Relaxed structures: Pnma NaMgF3(001) on Ima2 Ca2Ga2O5(010)

2 cells of NaMgF3(001) on 1 of Ca2Ga2O5(010), with [100] along [001]; the film is strained by −1.8% and −3.5% in the plane and +2.0% along its normal. The learned potential PET-MAD placed the film on the substrate, for up to three pairs of terminations. DFT then relaxed up to 6 Å on each side of the interface, with the rest of the substrate held and the rest of the film rigid, and the same atoms of each slab alone.

The interface (28 Ca, 84 F, 28 Ga, 28 Mg, 28 Na and 70 O atoms), relaxed in r2SCAN+rVV10:
266
Lattice="5.3456 0 0 0 14.5744 0 0 0 51.2" pbc="T T F"
O 1.135 7.356 6.742
O 1.134 14.507 6.743
O 0.627 10.93 7.145
O 3.067 2.041 7.372
O 3.063 5.251 7.369
Ga 2.344 10.927 7.56
Ca 5.335 1.585 7.675
Ca 5.335 5.705 7.668
Ga 2.546 0.203 7.854
Ga 2.546 7.092 7.854
Ca 5.325 8.951 7.866
Ca 5.324 12.91 7.865
Ga 2.588 3.647 8.105
O 3.025 9.343 8.064
O 3.023 12.51 8.065
O 0.711 3.646 8.451
O 4.104 0.163 9.061
O 4.104 7.12 9.064
O 1.469 0.322 9.378
O 1.469 6.966 9.378
O 3.329 3.645 9.841
Ga 5.196 3.645 10.163
O 0.266 9.338 10.169
O 0.263 12.525 10.169
Ca 2.705 8.831 10.376
Ca 2.707 13.031 10.373
Ga 0.074 7.301 10.584
Ga 0.074 14.561 10.586
Ca 2.735 1.608 10.769
Ca 2.733 5.681 10.769
O 0.163 2.063 10.987
O 0.165 5.223 10.99
Ga 5.187 10.931 10.959
O 3.307 10.931 11.258
O 4.075 7.5 11.948
O 4.075 14.361 11.948
O 1.402 7.5 12.001
O 1.402 14.361 12.001
O 0.63 10.931 12.681
O 2.922 2.052 12.974
O 2.922 5.235 12.974
Ga 2.505 10.931 12.978
Ca 0.016 1.56 13.219
Ca 0.016 5.727 13.219
Ga 2.751 0 13.367
Ga 2.751 7.287 13.367
Ca 0.016 8.848 13.515
Ca 0.016 13.014 13.515
Ga 2.505 3.644 13.757
O 2.922 9.339 13.761
O 2.922 12.522 13.761
O 0.63 3.644 14.054
O 1.402 0.213 14.733
O 1.402 7.074 14.733
O 4.075 0.213 14.786
O 4.075 7.074 14.786
O 3.303 3.644 15.466
Ga 5.178 3.644 15.763
O 0.249 9.339 15.759
O 0.249 12.522 15.759
Ca 2.688 8.848 16.004
Ca 2.688 13.014 16.004
Ga 0.078 0 16.152
Ga 0.078 7.287 16.152
Ca 2.688 1.56 16.3
Ca 2.688 5.727 16.3
O 0.249 2.052 16.546
O 0.249 5.235 16.546
Ga 5.178 10.931 16.542
O 3.303 10.931 16.839
O 4.075 7.5 17.518
O 4.075 14.361 17.518
O 1.402 7.5 17.571
O 1.402 14.361 17.571
O 0.63 10.931 18.251
O 2.922 2.052 18.544
O 2.922 5.235 18.544
Ga 2.505 10.931 18.548
Ca 0.016 1.56 18.789
Ca 0.016 5.727 18.789
Ga 2.751 0 18.937
Ga 2.751 7.287 18.937
Ca 0.016 8.848 19.085
Ca 0.016 13.014 19.085
Ga 2.505 3.644 19.327
O 2.922 9.339 19.331
O 2.922 12.522 19.331
O 0.63 3.644 19.624
O 1.383 0.224 20.255
O 1.381 7.052 20.262
O 4.058 0.218 20.378
O 4.051 7.07 20.431
O 3.312 3.648 21.032
Ga 5.186 3.648 21.335
O 0.246 9.332 21.322
O 0.215 12.531 21.264
Ca 2.711 12.995 21.539
Ca 2.707 8.856 21.556
Ga 0.082 0.001 21.704
Ga 0.098 7.256 21.741
Ca 2.685 1.555 21.827
Ca 2.729 5.708 21.958
O 0.281 2.063 22.112
Ga 5.19 10.945 22.058
O 0.254 5.209 22.175
O 3.329 10.931 22.39
O 1.499 7.452 23
O 1.457 14.321 22.988
O 4.143 14.347 23.156
O 4.172 7.543 23.26
O 0.664 11.042 23.718
O 3.032 1.992 24.047
Ga 2.531 11.005 24.086
O 3.107 5.188 24.246
Ca 0.028 1.65 24.367
Ga 2.682 14.521 24.421
Ca 0.096 5.62 24.499
Ga 2.713 7.478 24.479
Ca 0.167 8.928 24.635
Ca 0.039 13.019 24.604
Ga 2.58 3.556 24.829
O 2.527 9.374 24.848
O 2.946 12.583 24.882
O 0.853 3.544 25.377
O 1.354 0.234 25.67
O 1.429 7.097 25.73
F 4.096 0.226 26.04
F 4.16 7.578 26.069
F 4.631 10.375 26.159
F 3.637 3.301 26.431
F 5.085 5.427 26.901
F 0.135 12.649 26.886
Na 2.894 5.566 27.076
Na 3.083 12.884 27.138
Na 2.899 9.093 27.153
Na 2.637 1.554 27.298
Mg 0.144 3.625 27.3
Mg 0.3 14.54 27.309
Mg 0.345 7.186 27.378
Mg 0.338 10.893 27.609
F 0.349 1.796 27.812
F 0.662 9.04 27.875
F 2.091 11.257 28.277
F 1.782 4.01 28.385
F 1.797 14.152 28.493
F 1.834 6.775 28.552
F 4.448 14.169 28.848
F 4.545 3.906 29.024
F 4.562 6.987 28.985
F 4.675 11.219 29.158
F 3.046 1.778 29.474
F 3.116 9.079 29.452
Mg 2.906 3.623 30.012
Na 0.509 5.417 30.004
Na 5.324 1.865 30.06
Mg 2.95 7.246 30.067
Na 0.006 9.001 30.114
Mg 2.958 10.883 30.07
Na 0.501 12.872 30.072
Mg 2.928 14.54 30.059
F 2.784 5.425 30.642
F 2.753 12.711 30.6
F 1.319 0.336 31.136
F 1.34 10.515 31.123
F 1.35 3.228 31.154
F 1.382 7.643 31.189
F 4.02 0.324 31.643
F 4.014 3.202 31.654
F 4.039 7.654 31.66
F 3.994 10.515 31.702
F 0.08 5.426 32.203
F 0.08 12.713 32.203
Na 2.646 1.782 32.706
Na 2.646 9.069 32.706
Mg 0.256 3.603 32.764
Na 3.212 5.425 32.822
Mg 0.257 7.247 32.764
Mg 0.256 10.891 32.764
Na 3.212 12.713 32.822
Mg 0.257 14.535 32.764
F 0.434 1.782 33.325
F 0.434 9.069 33.325
F 1.844 3.987 33.851
F 1.844 6.863 33.852
F 1.844 11.274 33.851
F 1.844 14.151 33.852
F 4.517 3.987 34.364
F 4.517 6.864 34.366
F 4.517 11.274 34.364
F 4.517 14.152 34.366
F 3.107 1.782 34.892
F 3.107 9.069 34.892
Na 0.539 5.425 35.394
Na 0.539 12.712 35.394
Na 5.319 1.782 35.51
Mg 2.929 3.604 35.451
Mg 2.929 7.247 35.453
Na 5.319 9.069 35.51
Mg 2.929 10.891 35.451
Mg 2.929 14.534 35.453
F 2.751 5.425 36.013
F 2.751 12.712 36.013
F 1.341 0.344 36.539
F 1.341 3.219 36.54
F 1.341 7.631 36.539
F 1.341 10.507 36.54
F 4.013 0.341 37.054
F 4.014 3.222 37.053
F 4.013 7.629 37.054
F 4.014 10.509 37.053
F 0.08 5.426 37.58
F 0.08 12.713 37.58
Na 2.646 1.782 38.082
Mg 0.256 3.603 38.14
Mg 0.257 7.247 38.14
Na 2.646 9.069 38.082
Mg 0.256 10.891 38.14
Mg 0.257 14.535 38.14
Na 3.212 5.425 38.198
Na 3.212 12.713 38.198
F 0.434 1.782 38.701
F 0.434 9.069 38.701
F 1.844 3.987 39.228
F 1.844 6.863 39.229
F 1.844 11.274 39.228
F 1.844 14.151 39.229
F 4.5 3.986 39.746
F 4.5 6.866 39.747
F 4.5 11.273 39.746
F 4.5 14.153 39.747
F 3.086 1.784 40.304
F 3.086 9.071 40.304
Na 5.288 1.781 40.839
Na 0.481 5.425 40.836
Na 5.288 9.068 40.839
Na 0.481 12.712 40.836
Mg 2.915 3.608 40.853
Mg 2.915 7.246 40.853
Mg 2.915 10.895 40.853
Mg 2.915 14.533 40.853
F 2.719 5.427 41.434
F 2.719 12.714 41.434
F 1.25 0.283 41.836
F 1.249 3.282 41.837
F 1.25 7.57 41.836
F 1.249 10.569 41.837
F 4.028 0.264 42.472
F 4.029 3.305 42.472
F 4.028 7.551 42.472
F 4.029 10.592 42.472
Mg 0.36 0.044 43.513
Mg 0.359 3.524 43.515
Mg 0.36 7.331 43.513
Mg 0.359 10.811 43.515
F 5.29 5.427 43.578
F 5.29 12.715 43.578
Na 3 5.428 43.671
Na 3 12.715 43.671
Na 3.007 1.786 43.939
Na 3.007 9.073 43.939
F 5.278 1.783 44.247
F 5.278 9.07 44.247
F 1.98 3.67 44.468
F 1.983 7.189 44.465
F 1.98 10.957 44.468
F 1.983 14.476 44.465

The strained slab of Pnma NaMgF3(001) alone (84 F, 28 Mg and 28 Na atoms), relaxed in r2SCAN+rVV10:
140
Lattice="5.3456 0 0 0 14.5744 0 0 0 32" pbc="T T F"
F 3.874 0.018 6.994
F 3.872 3.536 6.994
F 3.873 7.307 6.993
F 3.87 10.824 6.993
F 0.575 5.422 7.202
F 0.576 12.71 7.203
Na 2.848 5.422 7.497
Na 2.849 12.709 7.503
Na 2.849 1.776 7.772
Na 2.847 9.064 7.772
F 0.564 1.779 7.89
Mg 0.152 3.683 7.929
Mg 0.153 7.162 7.929
F 0.562 9.067 7.892
Mg 0.151 10.971 7.928
Mg 0.154 14.449 7.929
F 1.822 3.912 8.982
F 1.824 6.937 8.979
F 1.819 11.198 8.983
F 1.824 14.224 8.98
F 4.609 3.926 9.614
F 4.61 6.92 9.615
F 4.605 11.217 9.612
F 4.611 14.21 9.616
F 3.137 1.78 10.012
F 3.139 9.068 10.012
Na 0.024 1.779 10.627
Mg 2.941 3.601 10.591
Na 0.563 5.421 10.61
Mg 2.941 7.247 10.591
Na 0.026 9.066 10.624
Mg 2.94 10.888 10.591
Na 0.562 12.707 10.609
Mg 2.941 14.534 10.592
F 2.766 5.424 11.149
F 2.765 12.711 11.149
F 1.358 0.343 11.706
F 1.356 3.219 11.705
F 1.358 7.63 11.705
F 1.356 10.506 11.705
F 4.014 0.343 12.221
F 4.013 3.219 12.221
F 4.013 7.63 12.22
F 4.013 10.507 12.22
F 0.079 5.425 12.752
F 0.079 12.712 12.752
Na 2.646 1.781 13.255
Mg 0.256 3.603 13.313
Mg 0.256 7.246 13.313
Na 2.646 9.068 13.255
Mg 0.256 10.89 13.313
Mg 0.256 14.534 13.313
Na 3.211 5.425 13.371
Na 3.211 12.712 13.371
F 0.433 1.781 13.874
F 0.433 9.068 13.874
F 1.843 3.986 14.4
F 1.843 6.863 14.401
F 1.843 11.274 14.4
F 1.843 14.15 14.401
F 4.516 3.986 14.913
F 4.517 6.864 14.915
F 4.516 11.273 14.913
F 4.517 14.151 14.915
F 3.106 1.781 15.441
F 3.106 9.068 15.441
Na 0.538 5.424 15.943
Na 0.538 12.711 15.943
Mg 2.928 3.603 16
Mg 2.929 7.246 16.002
Mg 2.928 10.89 16
Mg 2.929 14.534 16.002
Na 5.318 1.781 16.059
Na 5.318 9.068 16.059
F 2.751 5.424 16.562
F 2.751 12.711 16.562
F 1.341 0.343 17.088
F 1.341 3.219 17.089
F 1.341 7.63 17.088
F 1.341 10.506 17.089
F 4.012 0.341 17.604
F 4.013 3.221 17.602
F 4.012 7.628 17.604
F 4.013 10.508 17.602
F 0.079 5.425 18.129
F 0.079 12.712 18.129
Na 2.646 1.781 18.631
Na 2.646 9.068 18.631
Mg 0.256 3.603 18.689
Na 3.211 5.425 18.747
Mg 0.256 7.246 18.689
Mg 0.256 10.89 18.689
Na 3.211 12.712 18.747
Mg 0.256 14.534 18.689
F 0.433 1.781 19.25
F 0.433 9.068 19.25
F 1.843 3.986 19.777
F 1.843 6.863 19.778
F 1.843 11.274 19.777
F 1.843 14.15 19.778
F 4.5 3.985 20.295
F 4.5 6.865 20.297
F 4.5 11.272 20.295
F 4.5 14.152 20.297
F 3.085 1.783 20.853
F 3.085 9.07 20.853
Na 5.288 1.78 21.388
Mg 2.914 3.607 21.402
Na 0.481 5.424 21.385
Mg 2.915 7.245 21.402
Na 5.288 9.068 21.388
Mg 2.914 10.894 21.402
Na 0.481 12.711 21.385
Mg 2.915 14.533 21.402
F 2.718 5.426 21.983
F 2.718 12.713 21.983
F 1.249 0.282 22.385
F 1.248 3.281 22.386
F 1.249 7.569 22.385
F 1.248 10.569 22.386
F 4.027 0.263 23.021
F 4.029 3.304 23.021
F 4.027 7.551 23.021
F 4.029 10.591 23.021
Mg 0.359 0.043 24.062
Mg 0.359 3.523 24.064
F 5.289 5.427 24.127
Mg 0.359 7.33 24.062
Mg 0.359 10.81 24.064
F 5.289 12.714 24.127
Na 2.999 5.427 24.22
Na 2.999 12.714 24.22
Na 3.006 1.785 24.488
Na 3.006 9.072 24.488
F 5.277 1.782 24.796
F 5.277 9.069 24.796
F 1.979 3.669 25.017
F 1.982 7.188 25.014
F 1.979 10.956 25.017
F 1.982 14.475 25.014

The interface (28 Ca, 84 F, 28 Ga, 28 Mg, 28 Na and 70 O atoms), relaxed in r2SCAN+rVV10:
266
Lattice="5.3456 0 0 0 14.5744 0 0 0 51.2" pbc="T T F"
O 4.321 14.499 6.72
O 0.966 7.349 6.786
O 0.661 10.903 7.108
O 2.605 2.127 7.334
O 2.974 5.313 7.422
Ca 0.232 1.568 7.573
Ga 2.335 10.752 7.608
Ca 5.219 5.728 7.751
Ga 3.002 0.343 7.861
Ga 2.431 7.142 7.865
Ca 5.245 8.951 7.9
Ca 5.266 12.844 7.903
O 2.944 9.092 8.003
Ga 2.473 3.733 8.181
O 3.184 12.1 8.353
O 0.593 3.687 8.494
O 1.438 0.03 8.84
O 4.076 7.094 9.214
O 4.079 0.369 9.412
O 1.45 6.929 9.434
O 3.296 3.6 9.877
Ga 5.17 3.606 10.211
O 0.281 9.372 10.181
O 0.256 12.562 10.249
Ca 2.694 8.796 10.436
Ca 2.703 12.98 10.375
Ga 0.06 7.274 10.629
Ga 0.077 14.538 10.645
Ca 2.679 1.587 10.824
Ca 2.76 5.681 10.81
O 0.342 2.029 10.983
Ga 5.182 10.939 11.005
O 0.127 5.17 11.071
O 3.311 10.913 11.319
O 1.402 7.5 12.049
O 4.075 7.5 11.996
O 1.402 14.361 12.049
O 4.075 14.361 11.996
O 0.63 10.931 12.728
O 2.922 2.052 13.021
O 2.922 5.235 13.021
Ga 2.505 10.931 13.026
Ca 0.016 1.56 13.267
Ca 0.016 5.727 13.267
Ga 2.751 0 13.415
Ga 2.751 7.287 13.415
Ca 0.016 8.848 13.563
Ca 0.016 13.014 13.563
Ga 2.505 3.644 13.804
O 2.922 9.339 13.808
O 2.922 12.522 13.808
O 0.63 3.644 14.101
O 1.402 0.213 14.781
O 4.075 0.213 14.834
O 1.402 7.074 14.781
O 4.075 7.074 14.834
O 3.303 3.644 15.513
Ga 5.178 3.644 15.81
O 0.249 9.339 15.806
O 0.249 12.522 15.806
Ca 2.688 8.848 16.052
Ca 2.688 13.014 16.052
Ga 0.078 0 16.2
Ga 0.078 7.287 16.2
Ca 2.688 1.56 16.348
Ca 2.688 5.727 16.348
O 0.249 2.052 16.593
O 0.249 5.235 16.593
Ga 5.178 10.931 16.589
O 3.303 10.931 16.887
O 1.402 7.5 17.619
O 4.075 7.5 17.566
O 1.402 14.361 17.619
O 4.075 14.361 17.566
O 0.63 10.931 18.298
O 2.922 2.052 18.591
O 2.922 5.235 18.591
Ga 2.505 10.931 18.596
Ca 0.016 1.56 18.837
Ca 0.016 5.727 18.837
Ga 2.751 0 18.985
Ga 2.751 7.287 18.985
Ca 0.016 8.848 19.133
Ca 0.016 13.014 19.133
Ga 2.505 3.644 19.374
O 2.922 9.339 19.378
O 2.922 12.522 19.378
O 0.63 3.644 19.672
O 1.378 0.218 20.3
O 4.051 0.223 20.422
O 1.435 7.043 20.386
O 4.106 7.071 20.388
O 3.299 3.652 21.082
O 0.184 12.536 21.303
Ga 5.173 3.65 21.378
O 0.314 9.339 21.377
Ca 2.675 8.845 21.599
Ca 2.707 12.979 21.598
Ga 0.071 0.003 21.744
Ga 0.102 7.233 21.785
Ca 2.674 1.553 21.871
Ca 2.734 5.724 22.017
Ga 5.189 10.944 22.09
O 0.27 2.063 22.151
O 0.205 5.216 22.228
O 3.337 10.896 22.475
O 1.441 14.318 23.028
O 4.074 7.617 23.065
O 4.121 14.35 23.195
O 1.417 7.37 23.26
O 0.663 11.078 23.741
O 3.017 1.994 24.092
Ga 2.507 10.982 24.163
O 3.075 5.194 24.282
Ca 0.008 1.647 24.399
Ga 2.869 7.486 24.547
Ga 2.661 14.517 24.464
Ca 0.037 5.639 24.571
Ca 0.106 8.953 24.569
Ca 0.014 13.021 24.637
Ga 2.555 3.561 24.865
O 2.386 9.343 24.933
O 2.925 12.578 24.924
O 0.826 3.535 25.406
O 1.33 0.234 25.709
O 4.225 7.451 25.838
F 1.528 6.994 25.933
F 4.073 0.221 26.08
F 4.574 10.406 26.127
F 3.616 3.315 26.472
F 0.111 12.639 26.911
F 5.182 5.378 26.982
Na 2.968 5.539 27.249
Na 2.948 9.025 27.159
Na 3.066 12.853 27.18
Na 2.62 1.544 27.329
Mg 0.138 3.576 27.339
Mg 0.276 14.518 27.344
Mg 0.167 7.197 27.379
Mg 0.304 10.869 27.586
F 0.607 9.016 27.836
F 0.323 1.762 27.866
F 2.035 11.236 28.305
F 1.758 3.963 28.433
F 1.769 14.118 28.522
F 1.701 6.783 28.575
F 4.417 14.138 28.883
F 4.493 3.878 29.05
F 4.419 6.945 28.973
F 4.625 11.169 29.142
F 3.008 1.746 29.51
F 3.049 9.053 29.47
Na 0.438 5.4 30.007
Na 5.273 1.825 30.099
Mg 2.856 3.588 30.052
Mg 2.847 7.229 30.09
Na 5.289 8.988 30.119
Mg 2.907 10.857 30.081
Na 0.461 12.815 30.087
Mg 2.885 14.508 30.086
F 2.717 12.679 30.625
F 2.708 5.402 30.656
F 1.286 10.496 31.141
F 1.27 0.298 31.162
F 1.295 3.193 31.185
F 1.301 7.629 31.211
F 3.964 0.302 31.673
F 3.955 3.181 31.684
F 3.97 7.619 31.673
F 3.945 10.479 31.711
F 0.02 5.399 32.225
F 0.02 12.686 32.225
Na 2.587 1.755 32.727
Na 2.587 9.042 32.727
Mg 0.197 3.577 32.786
Na 3.153 5.399 32.843
Mg 0.197 7.221 32.786
Mg 0.197 10.864 32.786
Na 3.153 12.686 32.843
Mg 0.197 14.508 32.786
F 0.374 1.755 33.346
F 0.374 9.042 33.346
F 1.784 3.961 33.873
F 1.784 6.837 33.874
F 1.784 11.248 33.873
F 1.784 14.124 33.874
F 4.457 3.96 34.385
F 4.458 6.838 34.387
F 4.457 11.247 34.385
F 4.458 14.125 34.387
F 3.047 1.755 34.913
F 3.047 9.042 34.913
Na 0.479 5.398 35.416
Na 0.479 12.686 35.416
Na 5.259 1.755 35.532
Mg 2.869 3.577 35.473
Mg 2.87 7.221 35.474
Na 5.259 9.042 35.532
Mg 2.869 10.864 35.473
Mg 2.87 14.508 35.474
F 2.692 5.398 36.035
F 2.692 12.686 36.035
F 1.282 0.317 36.561
F 1.282 3.193 36.562
F 1.282 7.604 36.561
F 1.282 10.48 36.562
F 3.954 0.315 37.076
F 3.954 3.195 37.074
F 3.954 7.602 37.076
F 3.954 10.482 37.074
F 0.02 5.399 37.601
F 0.02 12.686 37.601
Na 2.587 1.755 38.104
Na 2.587 9.042 38.104
Mg 0.197 3.577 38.162
Na 3.153 5.399 38.22
Mg 0.197 7.221 38.162
Mg 0.197 10.864 38.162
Na 3.153 12.686 38.22
Mg 0.197 14.508 38.162
F 0.374 1.755 38.723
F 0.374 9.042 38.723
F 1.784 3.961 39.25
F 1.784 11.248 39.25
F 1.784 6.837 39.25
F 1.784 14.124 39.25
F 4.441 3.959 39.768
F 4.441 6.839 39.769
F 4.441 11.246 39.768
F 4.441 14.127 39.769
F 3.026 1.757 40.326
F 3.026 9.044 40.326
Na 5.229 1.755 40.86
Mg 2.855 3.581 40.875
Na 0.422 5.398 40.858
Mg 2.856 7.219 40.875
Na 5.229 9.042 40.86
Mg 2.855 10.868 40.875
Na 0.422 12.685 40.858
Mg 2.856 14.507 40.875
F 2.659 5.4 41.455
F 2.659 12.687 41.455
F 1.19 0.256 41.857
F 1.19 3.256 41.859
F 1.19 7.543 41.857
F 1.19 10.543 41.859
F 3.968 0.237 42.494
F 3.97 3.278 42.494
F 3.968 7.525 42.494
F 3.97 10.565 42.494
Mg 0.3 0.017 43.535
Mg 0.3 3.497 43.537
Mg 0.3 7.304 43.535
Mg 0.3 10.784 43.537
F 5.23 5.401 43.6
F 5.23 12.688 43.6
Na 2.94 5.401 43.693
Na 2.94 12.688 43.693
Na 2.947 1.759 43.961
Na 2.947 9.047 43.961
F 5.219 1.756 44.269
F 5.219 9.043 44.269
F 1.921 3.643 44.49
F 1.923 7.162 44.486
F 1.921 10.93 44.49
F 1.923 14.449 44.486

The interface (28 Ca, 84 F, 28 Ga, 28 Mg, 28 Na and 70 O atoms), relaxed in r2SCAN+rVV10:
266
Lattice="5.3456 0 0 0 14.5744 0 0 0 51.2" pbc="T T F"
O 4.294 7.371 6.735
O 4.292 14.496 6.735
O 0.68 10.931 7.13
O 2.547 2.04 7.408
O 2.545 5.252 7.408
Ca 0.135 1.558 7.612
Ca 0.135 5.734 7.613
Ga 2.343 10.93 7.72
Ga 2.946 0.212 7.911
Ga 2.948 7.081 7.913
Ca 5.263 8.989 7.92
Ca 5.263 12.876 7.917
Ga 2.386 3.646 8.227
O 3.023 9.388 8.277
O 3.023 12.471 8.277
O 0.476 3.645 8.502
O 1.366 0.091 8.987
O 1.368 7.196 8.993
O 4.041 0.398 9.434
O 4.044 6.891 9.435
O 3.253 3.644 9.916
Ga 5.131 3.643 10.228
O 0.219 9.327 10.246
O 0.214 12.536 10.244
Ca 2.695 8.833 10.461
Ca 2.697 13.03 10.46
Ga 0.078 7.297 10.622
Ga 0.078 14.568 10.621
Ca 2.647 1.607 10.82
Ca 2.647 5.682 10.819
O 0.302 2.079 11.028
O 0.3 5.208 11.03
Ga 5.162 10.932 11.02
O 3.288 10.931 11.315
O 1.402 7.5 12.047
O 4.075 7.5 11.994
O 1.402 14.361 12.047
O 4.075 14.361 11.994
O 0.63 10.931 12.727
O 2.922 2.052 13.02
O 2.922 5.235 13.02
Ga 2.505 10.931 13.024
Ca 0.016 1.56 13.265
Ca 0.016 5.727 13.265
Ga 2.751 0 13.413
Ga 2.751 7.287 13.413
Ca 0.016 8.848 13.561
Ca 0.016 13.014 13.561
Ga 2.505 3.644 13.803
O 2.922 9.339 13.807
O 2.922 12.522 13.807
O 0.63 3.644 14.1
O 1.402 0.213 14.78
O 4.075 0.213 14.832
O 1.402 7.074 14.78
O 4.075 7.074 14.832
O 3.303 3.644 15.512
Ga 5.178 3.644 15.809
O 0.249 9.339 15.805
O 0.249 12.522 15.805
Ca 2.688 8.848 16.05
Ca 2.688 13.014 16.05
Ga 0.078 0 16.198
Ga 0.078 7.287 16.198
Ca 2.688 1.56 16.346
Ca 2.688 5.727 16.346
O 0.249 2.052 16.592
O 0.249 5.235 16.592
Ga 5.178 10.931 16.588
O 3.303 10.931 16.885
O 1.402 7.5 17.617
O 4.075 7.5 17.565
O 1.402 14.361 17.617
O 4.075 14.361 17.565
O 0.63 10.931 18.297
O 2.922 2.052 18.59
O 2.922 5.235 18.59
Ga 2.505 10.931 18.594
Ca 0.016 1.56 18.835
Ca 0.016 5.727 18.835
Ga 2.751 0 18.983
Ga 2.751 7.287 18.983
Ca 0.016 8.848 19.131
Ca 0.016 13.014 19.131
Ga 2.505 3.644 19.373
O 2.922 9.339 19.377
O 2.922 12.522 19.377
O 0.63 3.644 19.67
O 4.11 0.205 20.335
O 4.109 7.082 20.335
O 1.424 0.153 20.385
O 1.424 7.132 20.385
O 3.305 3.643 21.055
Ga 5.167 3.643 21.357
O 0.251 9.355 21.425
O 0.25 12.504 21.426
Ca 2.656 8.911 21.642
Ca 2.655 12.948 21.642
Ga 0.059 0.007 21.757
Ca 2.683 1.555 21.816
Ca 2.683 5.731 21.817
Ga 0.059 7.278 21.757
O 0.249 2.033 22.073
O 0.249 5.253 22.072
Ga 5.186 10.929 22.256
O 3.329 10.929 22.642
O 3.985 7.503 22.997
O 3.984 14.356 22.996
O 1.3 7.469 23.344
O 1.298 14.39 23.345
O 2.92 2.123 23.964
O 2.922 5.16 23.964
O 0.654 10.928 23.967
Ca 5.233 1.689 24.331
Ca 5.233 5.595 24.329
Ga 2.512 10.928 24.416
Ga 2.766 0.082 24.485
Ga 2.767 7.203 24.486
Ca 5.216 8.812 24.628
Ca 5.215 13.045 24.626
Ga 2.267 3.642 24.664
O 2.963 9.236 25.035
O 2.963 12.62 25.035
O 0.517 3.642 25.098
O 3.996 0.432 25.811
O 3.998 6.851 25.812
F 1.391 1.034 25.977
F 1.395 6.25 25.972
F 2.925 3.642 26.536
F 0.761 9.048 26.582
F 0.761 12.808 26.579
F 2.62 10.929 26.99
Mg 2.879 1.583 27.168
Mg 2.881 5.7 27.167
Mg 2.631 9.085 27.275
Mg 2.63 12.772 27.273
Na 0.34 3.639 27.375
Na 0.05 0.043 27.521
Na 0.061 7.231 27.519
Na 0.289 10.928 27.694
F 2.6 7.352 28.049
F 2.605 14.505 28.05
F 4.336 2.109 28.353
F 4.337 5.173 28.353
F 4.215 9.387 28.497
F 4.216 12.47 28.496
F 1.604 2.226 28.706
F 1.603 5.056 28.704
F 1.582 9.506 29.047
F 1.582 12.351 29.045
F 0.219 0.004 29.641
F 0.218 7.277 29.64
Na 2.935 3.641 29.935
Mg 0.072 1.834 30.017
Mg 0.072 5.448 30.017
Na 2.963 10.93 29.969
Mg 0.014 9.111 30.103
Mg 0.015 12.745 30.103
Na 2.439 7.345 30.194
Na 2.439 14.511 30.194
F 5.256 3.641 30.529
F 5.139 10.928 30.642
F 3.801 1.493 31.122
F 3.801 5.787 31.122
F 3.82 8.694 31.216
F 3.82 13.161 31.215
F 1.149 1.479 31.643
F 1.149 5.802 31.642
F 1.127 8.738 31.709
F 1.127 13.116 31.709
F 2.553 3.641 32.207
F 2.553 10.928 32.207
Na 5.119 7.284 32.709
Na 5.119 14.571 32.709
Mg 2.729 1.819 32.767
Na 0.339 3.64 32.825
Mg 2.73 5.462 32.767
Mg 2.729 9.106 32.767
Na 0.339 10.928 32.825
Mg 2.73 12.749 32.767
F 2.906 7.284 33.328
F 2.906 14.571 33.328
F 4.317 2.202 33.855
F 4.317 5.078 33.855
F 4.317 9.489 33.855
F 4.317 12.366 33.855
F 1.644 2.202 34.367
F 1.644 5.079 34.369
F 1.644 9.489 34.367
F 1.644 12.367 34.369
F 0.234 7.284 34.895
F 0.234 14.571 34.895
Na 3.011 3.64 35.398
Na 3.011 10.927 35.398
Mg 0.056 1.819 35.455
Mg 0.057 5.462 35.456
Na 2.446 7.284 35.513
Mg 0.056 9.106 35.455
Mg 0.057 12.749 35.456
Na 2.446 14.571 35.513
F 5.224 3.64 36.016
F 5.224 10.927 36.016
F 3.814 1.434 36.544
F 3.814 5.846 36.542
F 3.814 8.722 36.544
F 3.814 13.133 36.542
F 1.141 1.437 37.056
F 1.14 5.844 37.058
F 1.141 8.724 37.056
F 1.14 13.131 37.058
F 2.553 3.641 37.583
F 2.553 10.928 37.583
Mg 2.729 1.819 38.144
Mg 2.73 5.462 38.144
Na 5.119 7.284 38.086
Mg 2.729 9.106 38.144
Mg 2.73 12.749 38.144
Na 5.119 14.571 38.086
Na 0.339 3.64 38.201
Na 0.339 10.928 38.201
F 2.906 7.284 38.705
F 2.906 14.571 38.705
F 4.317 2.202 39.231
F 4.317 5.078 39.232
F 4.317 9.489 39.231
F 4.317 12.366 39.232
F 1.627 2.201 39.75
F 1.627 9.488 39.75
F 1.627 5.081 39.751
F 1.627 12.368 39.751
F 0.213 -0.001 40.308
F 0.213 7.286 40.308
Na 2.954 3.64 40.839
Na 2.415 7.283 40.842
Na 2.954 10.927 40.839
Na 2.415 14.571 40.842
Mg 0.042 1.823 40.856
Mg 0.042 5.461 40.856
Mg 0.042 9.11 40.856
Mg 0.042 12.748 40.856
F 5.192 3.642 41.437
F 5.192 10.929 41.437
F 3.722 1.497 41.84
F 3.723 5.785 41.839
F 3.722 8.784 41.84
F 3.723 13.072 41.839
F 1.157 1.52 42.476
F 1.155 5.766 42.475
F 1.157 8.807 42.476
F 1.155 13.054 42.475
Mg 2.832 1.739 43.518
Mg 2.832 5.546 43.517
Mg 2.832 9.026 43.518
Mg 2.832 12.833 43.517
F 2.417 3.642 43.581
F 2.417 10.93 43.581
Na 0.127 3.643 43.674
Na 0.127 10.93 43.674
Na 0.134 0.001 43.942
Na 0.134 7.288 43.942
F 2.405 7.285 44.25
F 2.405 14.572 44.25
F 4.453 1.885 44.472
F 4.456 5.404 44.468
F 4.453 9.172 44.472
F 4.456 12.691 44.468
